Relaxed surfaces of In2Ti7B6N2Sn (P3m1)

Miller indices refer to the conventional cell with roughly a = 3.1 Å, c = 26.7 Å. A slab's termination, or an adsorbate's site, needn't be the most stable one. Unless it was free, the lattice is the bulk crystal's, which may come from another functional.

A (0001) slab (6 B, 2 In, 2 N, 1 Sn and 7 Ti atoms), relaxed in r2SCAN with the first 11 atoms held:
18
Lattice="3.0606 0 0 -1.5303 2.6505 0 0 0 38.2983" pbc="T T F"
Ti 0 0 12.829
B 1.53 0.884 14.437
B 0 1.767 14.434
Ti 0 0 16.05
B 0 1.767 17.621
B 1.53 0.884 17.651
Ti 0 0 19.254
N 0 1.767 20.527
Ti 1.53 0.884 21.562
In 0 0 23.964
Ti 1.53 0.884 26.359
In 1.53 0.884 7.281
Ti 0 0 9.696
B 1.53 0.884 11.22
B 0 1.767 11.214
N 0 1.767 27.478
Ti 0 0 28.581
Sn 1.53 0.884 31.08

A (10-13) slab (30 B, 10 In, 10 N, 5 Sn and 35 Ti atoms), relaxed in r2SCAN with the first 45 atoms held:
90
Lattice="3.0606 0 0 1.5303 27.6795 0 0 0 29.7249" pbc="T T F"
B 3.061 1.618 11.813
B 1.53 4.949 11.889
Ti 1.53 12.284 12.244
Ti 3.061 27.58 12.22
Ti 3.061 9.82 12.428
Sn 3.061 22.037 12.402
Ti 1.53 19.561 12.582
B 3.061 4.699 12.736
B 1.53 8.002 12.805
Ti 1.53 2.904 13.121
N 3.061 18.2 13.096
In 3.061 24.829 13.239
B 3.061 1.098 13.501
N 1.53 10.786 13.64
Ti 1.53 16.88 13.623
B 3.061 7.777 13.66
In 3.061 14.332 13.781
Ti 1.53 5.99 14.046
B 1.53 0.857 14.351
B 3.061 4.188 14.428
Ti 3.061 11.523 14.783
Ti 1.53 26.818 14.758
Sn 1.53 21.275 14.941
Ti 1.53 9.059 14.966
Ti 3.061 18.8 15.121
B 1.53 3.938 15.275
B 3.061 7.241 15.344
N 1.53 17.439 15.635
Ti 3.061 2.143 15.659
In 1.53 24.067 15.778
B 1.53 0.337 16.04
B 1.53 7.016 16.199
N 3.061 10.024 16.178
Ti 3.061 16.118 16.161
In 1.53 13.57 16.32
Ti 3.061 5.229 16.585
B 3.061 0.095 16.89
B 1.53 3.426 16.967
Ti 1.53 10.762 17.322
Ti 3.061 26.057 17.297
Ti 3.061 8.297 17.505
Sn 3.061 20.514 17.48
Ti 1.53 18.038 17.659
B 3.061 3.176 17.814
B 1.53 6.479 17.882
Ti 3.061 11.171 7.628
B 1.53 9.511 7.844
B 3.061 9.155 8.532
N 1.53 12.256 8.568
Ti 1.53 7.423 9.073
B 3.061 5.76 9.45
Sn 1.53 22.715 9.54
Ti 3.061 12.965 9.691
Ti 1.53 10.525 9.973
B 1.53 5.381 10.12
Ti 3.061 20.304 10.177
B 3.061 8.688 10.282
N 1.53 18.98 10.496
In 1.53 25.567 10.531
Ti 3.061 3.632 10.675
In 1.53 15.171 10.989
B 1.53 1.986 11.067
B 1.53 8.498 11.132
N 3.061 11.528 11.139
Ti 3.061 17.723 11.088
Ti 3.061 6.738 11.564
Ti 1.53 1.385 18.143
N 3.061 16.689 18.168
In 3.061 23.2 18.548
B 3.061 6.132 18.65
Ti 1.53 15.326 18.648
B 1.53 27.285 18.573
N 1.53 9.23 18.736
In 3.061 12.777 18.867
Ti 1.53 4.5 19.041
B 3.061 27.055 19.426
B 3.061 2.73 19.576
Ti 3.061 10.046 19.711
Ti 1.53 25.303 19.8
Ti 3.061 17.167 20.182
B 1.53 2.353 20.255
Sn 1.53 19.58 20.436
Ti 3.061 0.698 20.639
N 1.53 15.878 20.742
Ti 3.061 14.585 21.044
B 3.061 26.614 21.162
In 1.53 22.411 21.285
In 1.53 11.991 21.5
B 1.53 26.225 21.875
Ti 3.061 24.72 22.29

A (01-13) slab (30 B, 10 In, 10 N, 5 Sn and 35 Ti atoms), relaxed in r2SCAN with the first 55 atoms held:
90
Lattice="3.0606 0 0 -1.5303 27.6795 0 0 0 31.0841" pbc="T T F"
Ti 1.53 7.473 11.7
B 1.53 12.6 12.007
Ti 0 21.702 12.044
B 0 9.264 12.085
Ti 1.53 24.13 12.239
In 0 1.971 12.428
Ti 0 14.389 12.393
Ti 1.53 4.469 12.601
B 1.53 9.521 12.93
N 1.53 15.862 12.874
B 0 6.174 13.012
Ti 0 11.32 13.313
Sn 1.53 26.859 13.265
Ti 0 17.107 13.423
N 0 23.277 13.417
In 1.53 19.662 13.579
B 1.53 13.078 13.708
B 1.53 6.441 13.854
Ti 0 8.234 14.239
B 0 13.361 14.546
B 1.53 10.025 14.624
Ti 1.53 22.464 14.583
Ti 0 24.891 14.778
Ti 1.53 15.15 14.932
In 1.53 2.733 14.966
Ti 0 5.23 15.14
N 0 16.623 15.412
B 0 10.283 15.469
B 1.53 6.936 15.551
Sn 0 27.621 15.804
Ti 1.53 12.082 15.852
Ti 1.53 17.868 15.961
N 1.53 24.038 15.956
In 0 20.423 16.118
B 0 13.84 16.247
B 0 7.202 16.393
Ti 1.53 8.996 16.778
B 1.53 14.123 17.085
Ti 0 23.225 17.122
B 0 10.787 17.163
Ti 1.53 25.652 17.316
In 0 3.494 17.505
Ti 0 15.912 17.471
Ti 1.53 5.992 17.679
B 1.53 11.044 18.008
N 1.53 17.385 17.951
B 0 7.697 18.09
Sn 0 0.703 18.343
Ti 0 12.843 18.391
Ti 0 18.63 18.5
N 0 24.8 18.495
In 1.53 21.185 18.656
B 1.53 14.601 18.786
B 1.53 7.964 18.932
Ti 0 9.757 19.317
In 0 0.384 7.109
Ti 1.53 3.014 7.535
Sn 1.53 25.035 7.881
B 0 4.524 8.008
B 1.53 4.952 8.702
Ti 0 6.761 9.227
B 1.53 8.423 9.615
In 1.53 1.172 9.794
Ti 0 23.359 9.832
Ti 0 3.688 10.078
B 0 8.813 10.301
B 1.53 5.42 10.452
Sn 0 26.069 10.544
N 1.53 22.439 10.846
Ti 1.53 10.591 10.856
B 0 5.694 11.304
B 0 12.264 11.255
B 0 14.864 19.634
Ti 1.53 23.944 19.642
B 1.53 11.498 19.814
Ti 0 26.35 19.846
Ti 1.53 16.656 19.935
B 0 11.904 20.481
N 0 18.073 20.454
Ti 1.53 13.58 20.862
Ti 1.53 19.382 21.004
N 1.53 25.604 21.04
In 0 21.919 21.208
B 0 15.266 21.442
B 1.53 15.692 22.047
Ti 0 24.665 22.009
Ti 0 17.401 22.389
N 1.53 18.775 23.066
Ti 0 20.035 23.377
In 1.53 22.688 23.81

A (10-12) slab (24 B, 8 In, 8 N, 4 Sn and 28 Ti atoms), relaxed in r2SCAN with the first 33 atoms held:
72
Lattice="3.0606 0 0 0 27.0376 0 0 0 27.8533" pbc="T T F"
B 1.53 2.51 11.837
Ti 1.53 20.285 11.787
Ti 0 7.432 11.92
In 0 25.591 11.947
Ti 1.53 13.009 12.134
N 0 18.979 12.427
B 1.53 5.673 12.469
Ti 0 10.573 12.548
B 0 2.35 12.706
B 1.53 8.799 13.094
Ti 1.53 17.714 13.075
Ti 1.53 0.677 13.273
B 0 5.504 13.337
In 0 15.192 13.472
N 1.53 11.648 13.664
Ti 1.53 3.753 13.888
B 0 8.655 13.967
Sn 1.53 22.214 13.975
B 0 1.99 14.436
Ti 0 19.766 14.386
Ti 1.53 6.912 14.519
In 1.53 25.072 14.546
Ti 0 12.489 14.733
N 1.53 18.459 15.026
B 0 5.153 15.069
Ti 1.53 10.053 15.147
B 1.53 1.83 15.305
B 0 8.279 15.693
Ti 0 17.194 15.674
Ti 0 0.158 15.872
B 1.53 4.984 15.936
In 1.53 14.672 16.071
N 0 11.128 16.263
Ti 0 11.481 7.634
B 1.53 9.851 8.003
Sn 1.53 23.162 8.4
N 1.53 12.648 8.47
B 0 9.556 8.718
In 1.53 26.143 9.173
Ti 0 20.788 9.3
Ti 1.53 7.888 9.411
Ti 0 13.458 9.521
N 1.53 19.51 9.761
B 0 6.251 9.949
Ti 1.53 11.058 10.03
B 0 9.265 10.506
Ti 0 18.306 10.477
In 1.53 15.769 10.603
Ti 0 1.149 10.744
B 1.53 5.947 10.667
N 0 12.165 11.104
Sn 0 22.799 11.241
Ti 0 4.282 11.37
B 1.53 9.146 11.372
Ti 0 3.238 16.429
B 1.53 8.014 16.483
Sn 0 21.578 16.907
B 1.53 1.512 17.027
Ti 0 6.428 17.033
Ti 1.53 19.159 16.991
Ti 1.53 12.024 17.167
In 0 24.446 17.386
B 1.53 4.73 17.719
N 0 17.937 17.688
B 0 1.361 17.898
Ti 1.53 16.669 18.102
B 0 4.441 18.422
Ti 1.53 26.717 18.444
In 0 14.125 18.768
Ti 1.53 2.852 18.981
B 0 1.049 19.689
B 1.53 0.964 20.185

A (01-12) slab (24 B, 8 In, 8 N, 4 Sn and 28 Ti atoms), relaxed in r2SCAN with the first 35 atoms held:
72
Lattice="3.0606 0 0 0 27.0376 0 0 0 27.9036" pbc="T T F"
Ti 1.53 10.03 11.709
N 0 14.593 11.697
B 0 5.121 11.789
Ti 0 22.884 11.842
Ti 1.53 6.871 12.34
B 0 11.743 12.267
Ti 1.53 15.781 12.361
In 0 1.325 12.548
In 0 18.31 12.756
B 0 8.618 12.892
N 1.53 21.924 12.935
Ti 1.53 3.795 12.955
B 1.53 11.946 13.128
Sn 0 25.505 13.12
B 0 5.455 13.525
Ti 0 13.691 13.68
B 1.53 8.795 13.758
Ti 0 21.005 14.019
Ti 0 10.55 14.308
N 1.53 15.113 14.297
B 1.53 5.641 14.388
Ti 1.53 23.403 14.441
Ti 0 7.39 14.94
B 1.53 12.263 14.866
Ti 0 16.3 14.96
In 1.53 1.845 15.147
In 1.53 18.829 15.355
B 1.53 9.137 15.491
N 0 22.444 15.534
Ti 0 4.315 15.554
B 0 12.466 15.727
Sn 1.53 26.025 15.719
B 1.53 5.975 16.124
Ti 1.53 14.211 16.279
B 0 9.314 16.357
In 0 0.262 7.101
Sn 0 24.212 7.581
Ti 1.53 2.819 7.778
B 0 4.302 8.396
B 1.53 4.647 9.129
Ti 0 9.635 9.285
Ti 1.53 22.362 9.36
B 1.53 11.237 9.738
In 1.53 0.776 9.835
Ti 0 6.346 9.819
B 1.53 8.124 10.277
N 0 21.357 10.284
Sn 1.53 24.978 10.341
Ti 0 3.261 10.374
B 0 11.543 10.454
B 1.53 4.924 10.922
B 0 8.296 11.148
Ti 1.53 13.18 11.226
Ti 1.53 20.536 11.42
Ti 1.53 21.487 16.602
B 0 6.224 16.882
Ti 1.53 11.103 16.904
N 0 15.599 16.868
Ti 0 23.864 17.022
Ti 1.53 7.82 17.432
B 0 12.76 17.546
Ti 1.53 16.839 17.539
In 0 19.337 17.974
N 1.53 23.014 18.143
B 0 9.589 18.161
B 1.53 13.066 18.254
B 1.53 9.718 18.657
Ti 0 14.744 18.748
Ti 0 21.992 19.022
N 1.53 16.047 19.547
Ti 0 17.271 19.966
In 1.53 19.869 20.63

A (10-11) slab (24 B, 8 In, 8 N, 4 Sn and 28 Ti atoms), relaxed in r2SCAN with the first 29 atoms held:
72
Lattice="3.0606 0 0 1.5303 26.645 0 0 0 26.5274" pbc="T T F"
Ti 1.53 20.848 11.239
B 1.53 3.351 11.265
N 3.061 12.699 11.312
B 1.53 6.551 11.585
B 1.53 9.749 11.905
Ti 3.061 1.742 11.992
N 3.061 19.61 12.003
Ti 3.061 4.863 12.304
Ti 1.53 13.64 12.294
Ti 3.061 8.069 12.625
Ti 1.53 18.414 12.771
Ti 3.061 11.256 12.943
B 1.53 3.162 13.022
Sn 1.53 22.98 13.228
B 1.53 6.372 13.343
In 3.061 15.943 13.412
In 1.53 25.88 13.518
B 1.53 9.543 13.66
B 3.061 3.087 13.903
N 1.53 12.435 13.949
Ti 3.061 20.584 13.876
B 3.061 6.288 14.223
B 3.061 9.486 14.542
Ti 1.53 1.478 14.63
N 1.53 19.347 14.64
Ti 1.53 4.599 14.942
Ti 3.061 13.377 14.931
Ti 1.53 7.805 15.262
Ti 3.061 18.151 15.409
Ti 3.061 8.529 7.548
Sn 1.53 23.38 7.577
Ti 3.061 11.723 7.907
In 1.53 26.441 8.01
B 1.53 6.98 8.169
B 1.53 10.03 8.443
N 1.53 12.925 8.643
Ti 3.061 21.105 8.71
B 3.061 6.745 8.908
B 3.061 9.969 9.319
N 1.53 19.879 9.296
Ti 1.53 1.974 9.415
Ti 3.061 13.826 9.626
Ti 1.53 5.147 9.746
Ti 1.53 8.326 10.053
Ti 3.061 18.752 10.128
Ti 1.53 11.482 10.34
B 3.061 3.426 10.379
Sn 3.061 23.286 10.449
In 1.53 16.232 10.489
B 3.061 6.626 10.722
In 3.061 26.132 10.79
B 3.061 9.806 11.068
Ti 1.53 11.062 15.597
B 3.061 2.926 15.656
B 3.061 6.153 16.021
In 1.53 15.675 16.063
Sn 3.061 22.632 16.205
B 3.061 9.286 16.38
In 3.061 25.525 16.394
B 1.53 2.855 16.54
Ti 1.53 20.238 16.526
N 3.061 12.194 16.617
B 1.53 5.984 16.797
B 1.53 9.231 16.906
Ti 3.061 1.229 17.237
N 3.061 19.093 17.34
Ti 1.53 13.176 17.433
Ti 3.061 4.44 17.483
Ti 1.53 17.873 17.876
B 1.53 2.705 18.352
In 3.061 15.419 18.805
B 3.061 2.665 18.85

A (01-11) slab (24 B, 8 In, 8 N, 4 Sn and 28 Ti atoms), relaxed in r2SCAN with the first 31 atoms held:
72
Lattice="3.0606 0 0 -1.5303 26.645 0 0 0 27.1134" pbc="T T F"
B 1.53 4.393 11.362
Ti 1.53 21.902 11.387
B 0 10.892 11.6
B 0 7.694 11.92
In 1.53 17.261 11.851
B 0 4.494 12.24
Ti 1.53 12.575 12.32
N 0 20.841 12.381
In 0 0.642 12.625
Ti 1.53 9.387 12.638
Sn 1.53 24.387 12.915
Ti 1.53 6.181 12.959
N 0 13.929 13.072
Ti 1.53 3.06 13.271
B 0 11.037 13.361
Ti 1.53 19.82 13.371
B 0 7.866 13.678
Ti 1.53 15.046 13.848
B 0 4.656 13.999
Ti 0 22.166 14.025
B 1.53 11.156 14.237
In 0 17.525 14.489
B 1.53 7.958 14.557
B 1.53 4.757 14.877
Ti 0 12.838 14.957
N 1.53 21.104 15.019
In 1.53 0.905 15.262
Ti 0 9.651 15.276
Ti 0 6.445 15.596
Sn 0 24.65 15.552
N 1.53 14.193 15.71
In 0 0.106 7.112
Sn 1.53 23.63 7.279
Ti 1.53 8.968 7.58
Ti 1.53 5.712 7.86
Ti 1.53 2.531 8.036
B 0 10.506 8.194
B 0 7.377 8.424
B 0 4.159 8.697
B 1.53 10.747 8.923
Ti 0 21.617 8.865
B 1.53 7.466 9.312
B 1.53 4.239 9.589
N 1.53 20.53 9.689
Ti 0 12.304 9.826
In 1.53 0.349 9.892
Ti 0 9.12 10.062
Sn 0 24.124 10.094
Ti 0 5.922 10.331
N 1.53 13.697 10.419
Ti 0 2.795 10.594
B 1.53 10.796 10.747
Ti 0 19.605 10.739
B 1.53 7.6 11.073
Ti 0 14.741 11.205
Ti 0 3.291 15.854
Ti 0 20.051 15.99
B 1.53 11.275 16.068
B 1.53 8.164 16.371
Ti 0 15.344 16.483
Ti 1.53 22.375 16.638
B 1.53 4.854 16.697
B 0 11.51 16.81
B 0 8.189 16.929
B 0 4.977 17.22
In 1.53 17.784 17.152
Ti 1.53 13.128 17.473
N 0 21.421 17.672
N 0 14.353 18.399
Ti 1.53 20.321 18.45
Ti 1.53 15.529 18.939
In 0 18.052 19.848

A (01-18) slab (30 B, 10 In, 10 N, 5 Sn and 35 Ti atoms), relaxed in r2SCAN with the first 42 atoms held:
90
Lattice="3.0606 0 0 0 33.9493 0 0 0 27.3693" pbc="T T F"
B 0 31.406 11.392
B 1.53 1.624 11.453
B 0 5.789 11.515
Sn 0 22.796 11.49
Ti 0 19.88 11.559
In 1.53 26.727 11.739
Ti 1.53 17.556 12.286
In 1.53 14.582 12.402
B 1.53 2.725 12.835
B 0 32.499 12.78
B 0 6.869 12.914
N 1.53 19.53 12.971
Ti 1.53 30.764 13.037
Ti 0 0.919 13.148
Ti 1.53 5.091 13.205
N 1.53 10.794 13.169
Ti 0 12.154 13.213
Ti 0 9.248 13.274
B 0 3.279 13.523
B 1.53 33.061 13.462
B 1.53 7.445 13.585
Ti 1.53 21.536 13.629
Sn 1.53 24.451 13.56
In 0 28.383 13.809
Ti 0 19.212 14.356
In 0 16.238 14.472
B 1.53 0.206 14.85
B 0 4.38 14.905
B 1.53 8.525 14.984
N 0 21.185 15.04
Ti 0 32.419 15.106
Ti 1.53 2.575 15.217
N 0 12.45 15.239
Ti 0 6.746 15.275
Ti 1.53 10.904 15.344
Ti 1.53 13.81 15.283
B 0 0.768 15.531
B 1.53 4.935 15.593
Sn 0 26.107 15.63
B 0 9.1 15.655
Ti 0 23.191 15.699
In 1.53 30.038 15.879
Sn 0 19.209 6.979
Ti 0 16.541 7.676
N 1.53 16.129 8.882
Sn 1.53 21.156 9.112
Ti 1.53 18.19 9.53
In 0 12.798 10.186
Ti 0 15.87 10.233
B 1.53 30.765 10.84
B 0 1.013 10.892
N 0 17.866 10.911
B 1.53 5.195 10.953
Ti 0 29.202 10.983
N 0 9.109 11.062
Ti 1.53 33.291 11.128
Ti 0 3.499 11.205
Ti 1.53 10.42 11.161
Ti 1.53 7.629 11.328
Ti 1.53 20.832 16.46
In 1.53 17.932 16.598
B 0 1.874 16.918
B 1.53 6.02 16.977
B 0 10.148 17.057
N 1.53 22.895 17.074
Ti 1.53 0.149 17.155
Ti 0 4.219 17.238
Ti 1.53 8.368 17.304
N 1.53 14.013 17.308
Ti 0 15.439 17.323
Ti 0 12.497 17.352
B 1.53 2.431 17.6
B 0 6.567 17.673
B 1.53 10.713 17.742
In 0 31.754 18.08
Ti 0 22.347 18.235
In 0 19.49 18.936
B 1.53 3.527 19.082
B 0 7.659 19.149
Ti 0 1.793 19.203
Ti 1.53 5.833 19.283
B 1.53 11.761 19.263
Ti 1.53 16.904 19.302
Ti 0 9.974 19.355
Ti 1.53 14.094 19.351
B 0 4.142 19.545
N 0 15.617 19.462
B 1.53 8.277 19.615
B 0 12.382 19.669
In 1.53 33.432 20.207

A (0 1 -1 10) slab (36 B, 12 In, 12 N, 6 Sn and 42 Ti atoms), relaxed in r2SCAN with the first 58 atoms held:
108
Lattice="3.0606 0 0 0 37.4896 0 0 0 29.552" pbc="T T F"
Ti 0 31.607 11.798
B 0 33.937 11.967
Ti 0 11.256 12.154
N 1.53 9.9 12.261
B 0 5.971 12.441
Ti 0 8.375 12.536
Ti 0 18.397 12.511
B 1.53 1.843 12.82
In 1.53 29.325 12.83
Ti 1.53 4.235 12.927
B 1.53 6.617 13.044
In 0 15.454 12.955
N 0 20.434 12.973
Sn 0 25.39 13.016
B 0 35.177 13.226
Ti 0 0.083 13.33
B 0 2.47 13.442
Ti 0 22.5 13.406
Ti 1.53 33.48 13.673
B 1.53 35.811 13.842
Ti 1.53 13.13 14.029
N 0 11.774 14.135
B 1.53 7.845 14.316
Ti 1.53 10.249 14.411
Ti 1.53 20.271 14.386
B 0 3.717 14.695
In 0 31.199 14.704
Ti 0 6.109 14.801
In 1.53 17.328 14.83
N 1.53 22.308 14.848
B 0 8.491 14.919
Sn 1.53 27.264 14.89
B 1.53 37.051 15.101
Ti 1.53 1.957 15.204
B 1.53 4.344 15.317
Ti 1.53 24.374 15.281
Ti 0 35.354 15.547
B 0 0.195 15.716
Ti 0 15.004 15.903
N 1.53 13.648 16.01
B 0 9.719 16.19
Ti 0 12.123 16.285
Ti 0 22.145 16.26
B 1.53 5.591 16.569
In 1.53 33.073 16.579
Ti 1.53 7.983 16.675
In 0 19.202 16.704
N 0 24.182 16.722
B 1.53 10.365 16.793
Sn 0 29.138 16.765
B 0 1.436 16.975
Ti 0 3.831 17.079
B 0 6.218 17.191
Ti 0 26.248 17.155
Ti 1.53 37.228 17.422
B 1.53 2.069 17.591
Ti 1.53 16.878 17.778
N 0 15.522 17.884
Sn 1.53 19.495 7.108
N 1.53 14.943 7.49
Ti 1.53 16.781 7.939
Ti 0 14.512 8.542
In 0 11.5 9.026
Sn 0 21.518 9.021
N 0 16.567 9.259
Ti 0 18.656 9.72
Ti 1.53 9.306 10.308
N 0 7.996 10.359
B 1.53 4.092 10.641
Ti 1.53 16.454 10.654
Ti 1.53 6.551 10.776
Sn 1.53 23.62 10.906
In 1.53 13.476 10.969
B 0 37.408 11.045
Ti 0 2.429 11.112
B 0 4.747 11.055
N 1.53 18.519 11.104
B 1.53 0.592 11.461
Ti 1.53 20.58 11.543
B 1.53 33.2 11.502
Ti 1.53 35.764 11.497
Ti 1.53 24.05 18.045
B 1.53 11.577 18.068
Ti 1.53 13.961 18.105
B 0 7.457 18.445
Ti 0 9.832 18.512
In 0 34.953 18.584
B 0 12.22 18.683
B 1.53 3.33 18.843
In 1.53 21.116 18.81
Ti 1.53 5.698 18.907
B 1.53 8.082 19.079
Ti 0 1.649 19.278
B 0 3.959 19.464
Ti 0 18.587 19.545
Ti 0 15.781 19.923
N 1.53 17.32 19.86
B 0 13.442 20.069
B 1.53 9.335 20.426
Ti 1.53 11.662 20.368
B 1.53 14.106 20.414
In 1.53 36.962 20.505
B 0 5.215 20.824
Ti 0 7.534 20.757
B 0 9.995 20.824
Ti 1.53 3.503 21.122
B 1.53 5.882 21.209
In 0 1.351 22.424

A (01-19) slab (36 B, 12 In, 12 N, 6 Sn and 42 Ti atoms), relaxed in r2SCAN with the first 69 atoms held:
108
Lattice="3.0606 0 0 -1.5303 35.6649 0 0 0 30.484" pbc="T T F"
B 1.53 4.635 11.667
N 0 8.568 11.693
Ti 1.53 9.928 11.658
B 0 0.492 11.828
Ti 1.53 7.031 11.888
B 0 31.987 12.015
Ti 0 2.876 12.06
Ti 0 34.373 12.245
B 0 5.248 12.303
Ti 1.53 17.04 12.39
Ti 1.53 30.269 12.372
B 1.53 1.086 12.482
In 1.53 14.078 12.678
B 1.53 32.587 12.663
N 1.53 19.05 12.958
Sn 1.53 23.997 13.261
In 0 27.937 13.282
Ti 1.53 21.091 13.499
B 0 6.408 13.637
Ti 0 11.701 13.628
N 1.53 10.341 13.664
B 1.53 2.265 13.799
Ti 0 8.803 13.858
Ti 1.53 4.649 14.031
B 1.53 33.759 13.986
Ti 0 0.481 14.215
B 1.53 7.021 14.273
Ti 0 32.042 14.343
Ti 0 18.813 14.36
B 0 2.859 14.453
In 0 15.85 14.649
B 0 34.36 14.634
N 0 20.823 14.929
Sn 0 25.77 15.232
In 1.53 29.71 15.252
Ti 0 22.864 15.47
B 1.53 8.18 15.607
N 0 12.114 15.634
Ti 1.53 13.474 15.599
B 0 4.038 15.769
Ti 1.53 10.576 15.829
Ti 0 6.422 16.001
B 0 35.532 15.956
Ti 1.53 2.254 16.186
B 0 8.794 16.244
Ti 1.53 20.586 16.331
Ti 1.53 33.814 16.313
B 1.53 4.632 16.423
B 0 0.468 16.604
In 1.53 17.623 16.619
N 1.53 22.596 16.899
Sn 1.53 27.543 17.202
In 0 31.482 17.223
Ti 1.53 24.636 17.44
B 0 9.953 17.578
N 1.53 13.886 17.604
Ti 0 15.246 17.569
B 1.53 5.811 17.739
Ti 0 12.349 17.799
B 0 1.64 17.926
Ti 1.53 8.195 17.971
Ti 0 4.027 18.156
B 1.53 10.567 18.214
Ti 0 22.359 18.301
Ti 0 35.587 18.283
B 0 6.405 18.394
B 1.53 2.241 18.574
In 0 19.396 18.589
N 0 24.369 18.87
Sn 0 18.396 6.987
Ti 0 15.762 7.85
Sn 1.53 20.377 9.03
N 1.53 15.399 9.07
Ti 1.53 17.487 9.595
Ti 0 15.226 10.437
In 0 12.201 10.546
N 0 17.257 11.001
Sn 0 22.311 11.093
Ti 0 19.29 11.546
In 1.53 33.253 19.319
Ti 1.53 16.982 19.501
B 1.53 11.691 19.553
N 0 15.559 19.578
B 0 7.569 19.711
Ti 1.53 14.051 19.713
B 1.53 3.43 19.89
Ti 0 9.931 19.902
Ti 1.53 23.919 20.046
Ti 1.53 5.789 20.079
Ti 0 1.727 20.237
B 0 12.293 20.204
B 1.53 8.156 20.377
B 0 4.024 20.544
In 1.53 21.111 20.846
In 0 35.151 21.348
Ti 0 18.564 21.378
Ti 0 15.762 21.612
N 1.53 17.29 21.626
B 0 13.428 21.664
B 1.53 9.329 21.789
Ti 1.53 11.648 21.857
B 0 5.202 21.967
Ti 0 7.519 22.024
B 1.53 14.073 22.032
Ti 1.53 3.48 22.174
B 0 9.963 22.222
B 1.53 5.848 22.389
In 0 1.26 23.36
